Relaxed point defects in Bi12SnO20 (I23)

Each is one defect in a periodic cell, named by the atoms that it adds and removes. Nearby atoms may have rearranged, and its site needn't be the most stable one. Unless it was free, the lattice is the bulk crystal's, which may come from another functional.

In in place of one Sn atom (Bi24InO40Sn, charge -1), relaxed in r2SCAN:
66
Lattice="0 0 -10.2597 0 10.2597 0 10.2597 0 0" pbc="T T T"
In 0.002 0.004 -10.254
Bi 1.794 3.252 -10.151
Bi 8.466 7.008 -10.153
O 6.486 2.603 -10.149
O 3.777 7.657 -10.146
O 9.063 1.201 -9.058
O 1.209 9.069 -9.061
O 2.527 5.014 -8.9
O 7.735 5.242 -8.902
Bi 3.251 0.111 -8.468
Bi 7.004 10.151 -8.462
O 1.91 1.91 -8.351
Bi 5.265 3.315 -8.416
Bi 4.995 6.946 -8.414
O 8.355 8.355 -8.356
O 5.015 1.363 -7.729
O 10.147 3.768 -7.664
O 0.115 6.491 -7.663
O 5.249 8.899 -7.73
O 7.057 3.205 -7.058
O 3.205 7.056 -7.058
Bi 0.11 1.794 -7.007
Bi 10.151 8.462 -6.998
Bi 8.419 4.99 -6.948
Bi 1.844 5.269 -6.947
O 7.66 0.117 -6.488
O 2.597 10.147 -6.494
O 3.994 3.994 -6.266
O 6.271 6.27 -6.267
Bi 6.946 1.847 -5.27
Bi 3.312 8.418 -5.271
O 1.36 2.527 -5.246
O 8.898 7.733 -5.244
Sn 5.132 5.132 -5.13
Bi 3.314 1.845 -4.995
O 8.902 2.527 -5.016
O 1.356 7.734 -5.023
Bi 6.942 8.415 -4.992
O 6.271 3.995 -3.991
O 3.995 6.271 -3.992
O 2.599 0.114 -3.772
O 7.66 10.143 -3.77
Bi 10.148 1.798 -3.255
Bi 1.847 4.99 -3.314
Bi 8.414 5.27 -3.319
Bi 0.108 8.465 -3.252
O 3.204 3.203 -3.205
O 7.06 7.059 -3.204
O 0.118 3.772 -2.6
O 10.142 6.49 -2.599
O 5.245 1.36 -2.529
O 5.021 8.899 -2.531
O 8.348 1.912 -1.913
O 1.914 8.346 -1.915
Bi 7.001 0.112 -1.798
Bi 4.992 3.314 -1.842
Bi 5.272 6.944 -1.848
Bi 3.257 10.148 -1.8
O 7.728 5.017 -1.366
O 2.529 5.245 -1.36
O 1.202 1.199 -1.195
O 9.074 9.064 -1.195
O 3.77 2.6 -0.113
Bi 8.46 3.262 -0.113
Bi 1.802 7.003 -0.111
O 6.491 7.659 -0.118

In in place of one Sn atom (Bi24InO40Sn, charge +1), loosely relaxed in r2SCAN:
66
Lattice="0 0 -10.2597 0 10.2597 0 10.2597 0 0" pbc="T T T"
O 6.383 2.697 -10.161
O 3.884 7.567 -10.152
Bi 1.734 3.307 -10.121
Bi 8.529 6.956 -10.111
In 10.256 10.25 -9.612
O 8.824 1.379 -9.056
O 1.437 8.878 -9.046
O 2.495 4.8 -8.811
O 7.768 5.442 -8.817
O 1.503 1.475 -8.658
O 8.747 8.781 -8.628
Bi 3.29 0.018 -8.486
Bi 6.975 10.241 -8.48
Bi 5.162 3.356 -8.383
Bi 5.095 6.912 -8.37
O 4.96 1.417 -7.655
O 5.275 8.86 -7.655
O 10.134 3.786 -7.638
O 0.124 6.471 -7.622
O 6.984 3.332 -7.077
O 3.273 6.926 -7.069
Bi 10.157 1.828 -6.923
Bi 8.428 5.042 -6.858
Bi 1.834 5.209 -6.856
Bi 0.111 8.426 -6.898
O 7.626 0.217 -6.503
O 2.63 10.051 -6.511
O 3.979 3.971 -6.213
O 6.289 6.309 -6.211
Bi 6.804 1.958 -5.325
O 1.308 2.478 -5.32
O 8.963 7.795 -5.283
Bi 3.457 8.317 -5.325
O 8.792 2.656 -5.102
Sn 5.135 5.137 -5.111
O 1.471 7.615 -5.088
Bi 3.241 1.75 -5.005
Bi 7.028 8.526 -4.984
O 6.265 4.011 -3.954
O 4.015 6.258 -3.94
O 7.656 0.059 -3.798
O 2.625 10.216 -3.807
Bi 9.902 1.835 -3.337
Bi 1.845 4.893 -3.257
Bi 8.432 5.399 -3.259
Bi 0.366 8.456 -3.315
O 3.083 3.033 -3.154
O 7.191 7.251 -3.131
O 0.073 3.75 -2.558
O 10.202 6.531 -2.551
O 5.188 1.325 -2.45
O 5.08 8.936 -2.448
O 8.147 2.129 -2.011
O 2.132 8.134 -2.009
Bi 6.968 0.243 -1.829
Bi 4.859 3.307 -1.796
Bi 5.412 6.955 -1.786
Bi 3.321 10.024 -1.844
O 0.534 0.445 -1.413
O 9.619 9.7 -1.366
O 2.559 5.06 -1.292
O 7.711 5.217 -1.296
O 3.656 2.513 -0.082
Bi 8.374 3.287 -0.128
Bi 1.892 6.985 -0.13
O 6.61 7.755 -0.071

Ga in place of one Sn atom (Bi24GaO40Sn, charge -1), relaxed in r2SCAN:
66
Lattice="0 0 -10.2597 0 10.2597 0 10.2597 0 0" pbc="T T T"
Ga 0.003 0.002 -10.258
O 6.496 2.577 -10.139
Bi 1.784 3.228 -10.131
Bi 8.476 7.03 -10.127
O 3.768 7.684 -10.133
O 9.173 1.088 -9.166
O 1.102 9.179 -9.17
O 2.517 5.007 -8.913
O 7.746 5.248 -8.915
Bi 3.227 0.129 -8.478
Bi 7.026 10.127 -8.469
Bi 5.262 3.299 -8.418
Bi 4.997 6.959 -8.414
O 1.972 1.971 -8.291
O 8.289 8.287 -8.287
O 5.007 1.349 -7.741
O 10.134 3.756 -7.693
O 0.127 6.5 -7.688
O 5.256 8.91 -7.738
O 7.061 3.199 -7.064
O 3.201 7.059 -7.062
Bi 0.132 1.784 -7.033
Bi 8.419 4.989 -6.962
Bi 1.844 5.266 -6.962
Bi 10.129 8.468 -7.016
O 7.687 0.129 -6.498
O 2.57 10.132 -6.505
O 3.995 3.995 -6.266
O 6.271 6.271 -6.266
Bi 6.959 1.847 -5.27
O 1.348 2.516 -5.254
Bi 3.298 8.417 -5.27
O 8.91 7.744 -5.249
Sn 5.132 5.133 -5.13
Bi 3.301 1.844 -4.997
O 8.914 2.519 -5.011
O 1.344 7.746 -5.015
Bi 6.955 8.416 -4.992
O 6.271 3.996 -3.992
O 3.995 6.271 -3.991
O 2.574 0.127 -3.762
O 7.687 10.132 -3.759
Bi 1.846 4.994 -3.301
Bi 8.416 5.271 -3.306
Bi 10.125 1.792 -3.236
O 3.2 3.199 -3.201
O 7.064 7.064 -3.198
Bi 0.131 8.475 -3.226
O 0.13 3.763 -2.574
O 10.131 6.502 -2.571
O 5.251 1.349 -2.519
O 5.014 8.913 -2.518
O 8.285 1.977 -1.977
O 1.977 8.286 -1.975
Bi 7.023 0.137 -1.79
Bi 4.993 3.302 -1.843
Bi 5.271 6.959 -1.845
Bi 3.237 10.128 -1.792
O 7.74 5.011 -1.353
O 2.52 5.253 -1.348
O 1.092 1.094 -1.087
O 9.182 9.168 -1.088
O 3.758 2.572 -0.128
Bi 8.467 3.242 -0.135
Bi 1.796 7.025 -0.132
O 6.503 7.687 -0.128

Ga in place of one Sn atom (Bi24GaO40Sn, charge +1), loosely relaxed in r2SCAN:
66
Lattice="0 0 -10.2597 0 10.2597 0 10.2597 0 0" pbc="T T T"
O 6.45 2.586 -10.156
Bi 1.793 3.407 -10.188
O 3.794 7.695 -10.113
Bi 8.464 6.913 -9.989
Ga 0.285 0.263 -9.708
O 1.147 9.006 -9.11
O 9.019 1.057 -9.037
O 7.75 5.241 -8.863
O 2.513 4.868 -8.829
O 1.531 1.528 -8.734
Bi 3.327 0.018 -8.474
Bi 5.212 3.325 -8.421
Bi 5.003 6.931 -8.378
Bi 7.031 10.082 -8.44
O 8.271 8.272 -8.204
O 4.892 1.402 -7.694
O 10.118 3.736 -7.662
O 0.078 6.447 -7.668
O 5.193 8.885 -7.654
O 7.008 3.219 -7.082
O 3.188 6.997 -7.085
Bi 10.237 1.777 -6.951
Bi 10.156 8.414 -6.975
Bi 8.403 4.957 -6.873
Bi 1.807 5.242 -6.887
O 7.652 0.157 -6.469
O 2.596 10.113 -6.521
O 3.97 3.998 -6.252
O 6.273 6.279 -6.249
Bi 6.859 1.89 -5.296
O 1.338 2.516 -5.309
Bi 3.382 8.376 -5.333
O 8.96 7.742 -5.18
O 8.834 2.616 -5.1
Sn 5.13 5.129 -5.119
O 1.416 7.666 -5.075
Bi 3.278 1.809 -5.021
Bi 7.01 8.46 -4.948
O 6.268 3.993 -3.979
O 4.015 6.263 -3.953
O 2.62 0.039 -3.806
O 7.696 10.245 -3.774
Bi 9.975 1.857 -3.351
Bi 1.89 4.967 -3.285
Bi 0.303 8.48 -3.346
O 3.17 3.132 -3.178
Bi 8.465 5.375 -3.233
O 7.139 7.169 -3.099
O 0.126 3.774 -2.581
O 5.249 1.34 -2.48
O 10.196 6.565 -2.528
O 5.086 8.955 -2.461
O 8.171 2.149 -2.064
O 2.125 8.199 -2.043
Bi 3.332 10.07 -1.852
Bi 7.02 0.272 -1.815
Bi 4.958 3.325 -1.845
Bi 5.341 6.981 -1.791
O 0.668 0.636 -1.297
O 7.79 5.105 -1.26
O 2.557 5.181 -1.307
O 9.792 9.859 -1.26
Bi 1.81 7.092 -0.177
O 3.707 2.591 -0.127
Bi 8.415 3.257 -0.135
O 6.545 7.697 -0.057

Ga in place of one Sn atom (Bi24GaO40Sn, atomic moments summing to 0.9 μB), loosely relaxed in r2SCAN:
66
Lattice="0 0 -10.2597 0 10.2597 0 10.2597 0 0" pbc="T T T"
Ga 0.075 0.02 -10.252
O 6.49 2.566 -10.152
O 3.792 7.653 -10.162
Bi 1.782 3.25 -10.131
Bi 8.476 6.995 -10.095
O 1.37 9.253 -9.28
O 9.196 0.977 -9.111
O 2.504 5.029 -8.917
O 7.734 5.19 -8.913
Bi 7.143 10.129 -8.487
Bi 3.26 0.146 -8.402
Bi 5.266 3.339 -8.443
Bi 4.973 6.978 -8.392
O 1.97 1.96 -8.306
O 8.274 8.255 -8.254
O 4.97 1.378 -7.763
O 5.152 8.978 -7.812
O 10.138 3.729 -7.688
O 0.089 6.473 -7.628
O 7.039 3.148 -7.086
Bi 0.149 1.774 -6.982
Bi 8.417 4.933 -6.959
Bi 1.849 5.249 -6.952
O 3.172 7.069 -7.05
Bi 10.087 8.403 -6.866
O 7.687 0.107 -6.48
O 2.561 10.157 -6.469
O 3.997 4.008 -6.282
O 6.255 6.299 -6.259
Bi 6.965 1.842 -5.266
O 1.363 2.544 -5.239
O 8.872 7.718 -5.216
Bi 3.26 8.402 -5.233
Sn 5.119 5.148 -5.128
Bi 3.314 1.867 -4.967
O 8.919 2.527 -5.041
O 1.291 7.767 -5.001
Bi 6.914 8.416 -4.959
O 6.265 4.006 -3.999
O 3.971 6.285 -3.992
O 2.579 0.145 -3.742
O 7.675 10.127 -3.743
Bi 1.826 5.014 -3.302
Bi 8.415 5.279 -3.306
Bi 10.119 1.805 -3.231
O 3.204 3.23 -3.192
O 7.071 7.077 -3.182
Bi 0.11 8.486 -3.124
O 0.116 3.775 -2.568
O 5.237 1.356 -2.505
O 10.127 6.495 -2.535
O 5.024 8.935 -2.488
O 8.259 1.994 -2.002
O 2.009 8.266 -1.996
Bi 6.964 0.176 -1.8
Bi 4.992 3.327 -1.839
Bi 5.277 6.971 -1.815
Bi 3.239 10.134 -1.779
O 7.733 5.004 -1.349
O 2.506 5.259 -1.341
O 1.069 1.136 -1.125
O 9.321 9.07 -1.003
Bi 8.451 3.269 -0.161
O 3.755 2.59 -0.134
Bi 1.817 7.017 -0.139
O 6.52 7.685 -0.119

Ga in place of one Sn atom (Bi24GaO40Sn, charge +2, atomic moments summing to 0.9 μB), loosely relaxed in r2SCAN:
66
Lattice="0 0 -10.2597 0 10.2597 0 10.2597 0 0" pbc="T T T"
O 6.419 2.604 -10.178
Bi 1.794 3.409 -10.172
O 3.799 7.702 -10.084
Bi 8.471 6.922 -9.987
Ga 0.369 0.301 -9.605
O 1.023 8.922 -9.163
O 9 0.978 -9.137
O 7.749 5.251 -8.873
O 2.539 4.84 -8.806
O 1.556 1.524 -8.705
Bi 3.428 -0.001 -8.437
Bi 5.2 3.331 -8.424
Bi 5.036 6.925 -8.363
Bi 7.08 10.068 -8.443
O 8.271 8.245 -8.159
O 4.894 1.407 -7.67
O 10.106 3.73 -7.672
O 0.094 6.429 -7.64
O 5.189 8.884 -7.623
O 7.021 3.215 -7.114
O 3.221 6.954 -7.048
Bi 10.196 8.418 -7.022
Bi 10.214 1.792 -6.912
Bi 8.401 4.962 -6.885
Bi 1.82 5.208 -6.867
O 7.686 0.184 -6.473
O 2.613 10.065 -6.521
O 6.266 6.283 -6.251
O 3.977 3.958 -6.219
Bi 6.837 1.907 -5.321
O 1.329 2.52 -5.343
Bi 3.443 8.35 -5.339
O 8.823 2.634 -5.109
Sn 5.133 5.13 -5.116
O 1.463 7.631 -5.071
O 9.032 7.841 -5.11
Bi 3.255 1.79 -5.004
Bi 7.049 8.499 -4.934
O 6.276 3.993 -3.979
O 4.016 6.259 -3.944
O 2.528 0.018 -3.776
O 7.65 0.032 -3.773
Bi 9.929 1.896 -3.366
Bi 0.367 8.409 -3.389
Bi 1.889 4.954 -3.278
O 3.127 3.105 -3.174
Bi 8.444 5.373 -3.236
O 7.144 7.199 -3.091
O 0.089 3.809 -2.58
O 5.19 1.356 -2.486
O 10.195 6.556 -2.511
O 5.083 8.978 -2.451
O 8.135 2.189 -2.084
O 2.129 8.182 -2.018
Bi 6.954 0.321 -1.82
Bi 4.915 3.351 -1.837
Bi 5.362 6.998 -1.779
Bi 3.328 10.068 -1.847
O 9.812 9.982 -1.671
O 2.581 5.141 -1.301
O 7.772 5.13 -1.259
O 0.613 0.585 -1.226
Bi 1.837 7.047 -0.156
O 3.7 2.578 -0.118
Bi 8.383 3.286 -0.145
O 6.557 7.724 -0.04

P in place of one O atom (Bi24O39PSn2, charge -1), loosely relaxed in r2SCAN:
66
Lattice="0 0 -10.2597 0 10.2597 0 10.2597 0 0" pbc="T T T"
Sn 0.027 0.028 -10.233
O 6.43 2.626 -10.166
Bi 8.486 6.992 -10.054
O 3.802 7.645 -10.13
O 9.102 1.118 -9.092
O 2.493 5.153 -9.087
O 1.169 9.105 -9.143
O 7.653 5.306 -8.867
Bi 3.352 10.144 -8.472
Bi 5.109 3.161 -8.425
Bi 4.998 6.827 -8.379
Bi 6.976 10.037 -8.421
O 8.393 8.293 -8.253
P 2.186 2.18 -8.079
O 5.156 1.17 -7.764
O 9.911 3.742 -7.664
O 0.102 6.436 -7.635
O 5.321 8.758 -7.635
Bi 1.833 5.112 -7.096
O 6.941 3.237 -7.041
O 3.228 6.932 -7.014
Bi 10.148 1.79 -6.911
Bi 8.311 5.003 -6.898
Bi 10.194 8.391 -6.929
O 7.648 0.126 -6.459
O 2.596 9.903 -6.522
O 6.229 6.328 -6.251
O 4.015 4.009 -6.247
Bi 6.831 1.879 -5.27
Bi 3.364 8.312 -5.253
O 8.933 7.754 -5.202
Bi 3.166 1.838 -5.146
O 1.174 2.497 -5.107
Sn 5.141 5.14 -5.119
O 1.392 7.654 -4.954
O 8.765 2.617 -4.947
Bi 6.981 8.471 -4.939
O 6.335 4.01 -4.036
O 4.012 6.227 -3.929
O 2.621 0.104 -3.824
O 7.701 10.2 -3.729
Bi 1.878 4.995 -3.428
Bi 10.042 1.839 -3.284
O 3.244 3.229 -3.327
Bi 8.471 5.323 -3.278
Bi 0.205 8.485 -3.266
O 7.104 7.104 -3.155
O 5.306 1.395 -2.61
O 0.131 3.8 -2.614
O 10.2 6.532 -2.556
O 5.056 8.932 -2.507
O 2.008 8.391 -1.966
O 8.295 2.007 -1.87
Bi 5.01 3.365 -1.948
Bi 3.327 10.193 -1.869
Bi 6.989 0.208 -1.778
Bi 5.32 6.983 -1.788
O 2.62 5.319 -1.497
O 7.753 5.055 -1.329
O 1.117 1.167 -1.158
O 9.15 9.148 -1.109
O 3.74 2.603 -0.354
Bi 1.838 6.977 -0.217
Bi 8.389 3.328 -0.067
Bi 1.784 3.352 -0.114
O 6.53 7.699 -0.056

P in place of one O atom (Bi24O39PSn2, charge +1), loosely relaxed in r2SCAN:
66
Lattice="0 0 -10.2597 0 10.2597 0 10.2597 0 0" pbc="T T T"
Sn 0.055 0.086 -10.253
O 6.384 2.7 -10.165
O 6.519 7.684 -10.227
O 3.835 7.78 -10.145
Bi 8.492 7.014 -9.96
O 9.047 1.164 -9.193
O 1.123 9.072 -9.201
O 2.745 5.32 -9.006
O 7.655 5.284 -8.824
Bi 6.912 10.14 -8.561
Bi 4.944 3.22 -8.489
Bi 5.088 6.914 -8.525
O 1.856 1.361 -8.218
O 8.394 8.418 -8.224
Bi 3.401 9.923 -8.225
O 5.031 1.188 -7.994
O 1.035 3.587 -7.851
O 0.193 6.562 -7.779
O 5.471 8.803 -7.628
P 2.198 2.622 -7.359
O 3.229 7.482 -7.177
Bi 9.494 1.819 -7.044
Bi 1.974 5.651 -7.036
Bi 10.182 8.529 -6.988
Bi 8.272 4.756 -6.852
O 7.65 0.531 -6.677
O 6.538 3.442 -6.665
O 3.035 10.143 -6.178
O 6.468 6.242 -5.981
O 1.792 2.438 -5.815
Sn 5.03 4.925 -5.309
O 9.025 7.807 -5.229
Bi 3.457 8.317 -5.055
Bi 6.811 1.897 -5.005
O 1.466 7.685 -4.957
Bi 6.992 8.257 -5.029
O 8.773 2.659 -4.848
Bi 3.546 1.654 -4.731
O 6.173 3.925 -3.88
O 4.115 6.175 -3.794
O 7.729 10.205 -3.783
O 2.636 0.108 -3.62
Bi 1.93 5.056 -3.419
Bi 8.476 5.302 -3.275
Bi 0.183 8.482 -3.317
Bi 10.057 1.851 -3.143
O 3.04 3.13 -3.121
O 7.16 7.178 -3.133
O 0.143 3.85 -2.598
O 10.222 6.517 -2.632
O 5.194 1.371 -2.52
O 5.028 8.912 -2.498
O 8.327 1.981 -1.866
Bi 4.981 3.377 -1.906
Bi 5.329 6.906 -1.909
O 2.006 8.391 -1.936
Bi 7.059 0.094 -1.831
Bi 3.383 10.105 -1.655
O 2.556 5.277 -1.423
O 7.753 5.107 -1.313
O 1.081 1.315 -1.14
O 9.142 9.222 -1.136
O 3.655 2.7 -0.097
Bi 8.338 3.392 -0.059
Bi 1.795 3.621 -0.116
Bi 1.837 7.098 -0.146

P in place of one O atom (Bi24O39PSn2, charge +3), loosely relaxed in r2SCAN:
66
Lattice="0 0 -10.2597 0 10.2597 0 10.2597 0 0" pbc="T T T"
Sn 0.004 0.084 -10.257
O 3.908 2.849 -10.218
Bi 1.967 3.61 -10.168
Bi 8.411 7.021 -10.149
O 3.722 7.849 -10.142
O 9.039 1.206 -9.171
O 1.103 9.164 -9.116
O 2.611 5.337 -8.89
O 7.718 5.281 -8.908
Bi 5.404 3.255 -8.573
Bi 4.945 6.981 -8.576
Bi 6.923 10.059 -8.541
O 8.34 8.312 -8.312
Bi 3.395 10.228 -8.248
O 1.905 1.788 -8.132
O 5.14 1.324 -7.829
O 0.157 6.602 -7.722
O 5.329 8.872 -7.702
O 0.468 3.632 -7.4
O 7.625 3.015 -7.193
O 3.211 7.466 -7.161
Bi 9.407 1.723 -6.981
P 1.885 2.931 -7.041
Bi 10.085 8.553 -7.012
Bi 8.374 5.159 -6.927
Bi 1.942 5.737 -6.874
O 7.703 0.174 -6.584
O 2.956 10.21 -6.228
O 6.552 6.121 -6.117
O 1.563 2.333 -5.58
Sn 5.054 4.897 -5.312
O 8.95 7.712 -5.276
Bi 3.405 8.392 -5.084
Bi 6.852 1.772 -5.033
O 1.416 7.716 -5.008
Bi 6.951 8.268 -5.037
O 8.839 2.427 -4.839
Bi 3.494 1.68 -4.72
O 6.295 3.897 -3.974
O 4.2 6.188 -3.958
O 7.558 10.188 -3.836
O 2.606 0.101 -3.637
Bi 8.424 5.269 -3.356
Bi 1.844 5.011 -3.284
Bi 0.14 8.426 -3.32
O 7.142 7.141 -3.151
Bi 10.198 1.792 -3.127
O 3.064 3.128 -3.05
O 5.269 1.403 -2.611
O 0.104 3.811 -2.575
O 10.182 6.474 -2.619
O 4.983 8.912 -2.55
Bi 5.067 3.389 -1.954
Bi 5.288 6.919 -1.966
O 8.422 1.869 -1.886
O 1.929 8.379 -1.927
Bi 6.972 0.1 -1.826
Bi 3.301 10.053 -1.656
O 7.688 5.005 -1.415
O 2.511 5.281 -1.307
O 1.152 1.242 -1.1
O 9.109 9.195 -1.126
Bi 8.508 3.351 -0.22
Bi 1.744 7.125 -0.081
O 6.442 7.705 -0.074
O 6.541 2.626 -0.02

P in place of one O atom (Bi24O39PSn2, atomic moments summing to 0.7 μB), loosely relaxed in r2SCAN:
66
Lattice="0 0 -10.2597 0 10.2597 0 10.2597 0 0" pbc="T T T"
Sn 0.02 0.035 -10.246
O 3.711 7.702 -10.165
Bi 1.883 3.34 -10.051
Bi 8.416 6.964 -10.116
O 9.169 1.204 -9.111
O 1.14 9.17 -9.073
O 2.381 5.194 -8.894
O 7.713 5.181 -8.937
Bi 5.524 3.294 -8.575
Bi 4.912 6.976 -8.456
Bi 6.961 10.126 -8.517
Bi 3.32 0.168 -8.39
O 1.98 1.954 -8.303
O 8.241 8.298 -8.328
O 5.191 1.325 -7.888
O 10.22 6.609 -7.843
O 5.259 8.917 -7.758
O 10.253 3.844 -7.58
O 7.246 3.116 -7.138
O 3.125 7.232 -7.125
Bi 8.421 5.007 -6.973
Bi 9.983 8.537 -7.019
Bi 0.212 1.859 -6.95
Bi 1.661 5.514 -6.907
O 7.7 0.082 -6.548
P 3.747 3.764 -6.519
O 2.717 10.241 -6.395
O 6.317 6.287 -6.231
Bi 7.004 1.797 -5.341
O 8.875 7.709 -5.264
Bi 3.308 8.395 -5.243
O 1.41 2.425 -5.107
Sn 5.14 5.13 -5.13
O 1.33 7.739 -5.055
O 8.946 2.501 -5.013
Bi 6.909 8.379 -5.013
Bi 3.361 1.643 -4.738
O 4.032 6.299 -3.968
O 6.305 4.038 -3.948
O 7.641 10.151 -3.816
O 2.461 10.23 -3.641
Bi 8.387 5.28 -3.366
Bi 10.164 1.77 -3.302
Bi 1.808 4.948 -3.268
Bi 0.145 8.434 -3.293
O 7.07 7.082 -3.187
O 3.156 3.161 -3.061
O 0.092 3.736 -2.565
O 10.151 6.466 -2.616
O 5.202 1.344 -2.523
O 4.992 8.877 -2.54
O 8.337 1.908 -1.981
Bi 5.019 3.325 -1.87
Bi 5.261 6.913 -1.874
O 1.916 8.263 -1.938
Bi 6.967 0.136 -1.85
Bi 3.246 9.983 -1.696
O 7.729 4.999 -1.4
O 2.5 5.265 -1.323
O 1.192 1.146 -1.116
O 9.133 9.141 -1.105
Bi 8.579 3.275 -0.277
Bi 1.739 6.963 -0.097
O 6.443 7.64 -0.104
O 6.622 2.514 -0.013
O 3.878 2.739 -0.008

P in place of one O atom (Bi24O39PSn2, charge +2, atomic moments summing to 0.7 μB), loosely relaxed in r2SCAN:
66
Lattice="0 0 -10.2597 0 10.2597 0 10.2597 0 0" pbc="T T T"
O 6.448 7.627 -10.232
O 6.59 2.618 -10.121
Bi 8.44 7.002 -10.055
O 3.749 7.612 -10.056
Sn 10.21 10.17 -10.09
O 9.109 1.186 -9.089
O 1.105 8.971 -9.017
O 7.669 5.31 -8.686
O 3.106 3.918 -8.578
O 1.965 1.695 -8.487
Bi 5.829 3.704 -8.458
Bi 7.093 0.046 -8.377
O 8.411 8.598 -8.416
Bi 5.163 7.036 -8.276
Bi 3.156 9.672 -8.305
O 4.48 1.865 -8.061
P 3.077 2.564 -7.768
O 5.397 9.015 -7.649
O 0.02 3.978 -7.462
O 10.067 6.622 -7.475
Bi 1.749 5.559 -7.239
O 3.156 7.593 -7.195
O 7.314 3.016 -7.091
Bi 10.229 2.006 -6.76
Bi 8.451 5.158 -6.728
Bi 9.968 8.602 -6.742
O 7.756 0.144 -6.386
O 2.517 10.164 -6.337
O 6.326 6.455 -6.14
Sn 4.944 5.025 -5.307
Bi 3.301 1.75 -5.074
Bi 7.002 1.838 -5.099
O 8.787 7.726 -5.149
O 1.291 2.432 -5.036
O 1.266 7.713 -4.957
Bi 3.224 8.43 -5.045
O 8.971 2.575 -4.921
Bi 6.81 8.402 -4.885
O 6.335 4.173 -4.015
O 3.982 6.34 -4.015
O 3.53 3.562 -3.658
O 7.714 10.227 -3.725
O 2.513 0.251 -3.596
Bi 1.936 5.065 -3.456
Bi 8.28 5.352 -3.257
Bi 10.244 1.661 -3.248
O 7.09 7.143 -3.054
Bi 0.068 8.401 -3.131
O 5.38 1.445 -2.695
O 0.623 3.493 -2.391
O 10.144 6.449 -2.43
O 5.097 9.004 -2.45
Bi 5.047 3.43 -2.075
O 8.37 2.039 -1.958
O 1.954 8.34 -1.905
Bi 6.96 0.231 -1.804
Bi 5.214 7.023 -1.779
Bi 3.326 0.03 -1.69
O 2.614 5.212 -1.406
O 7.712 5.041 -1.263
O 1.051 1.049 -1.02
O 3.454 2.334 -1.034
O 9.139 9.043 -1.043
Bi 1.709 3.193 -0.385
Bi 1.797 6.948 -0.276
Bi 8.557 3.266 -0.215
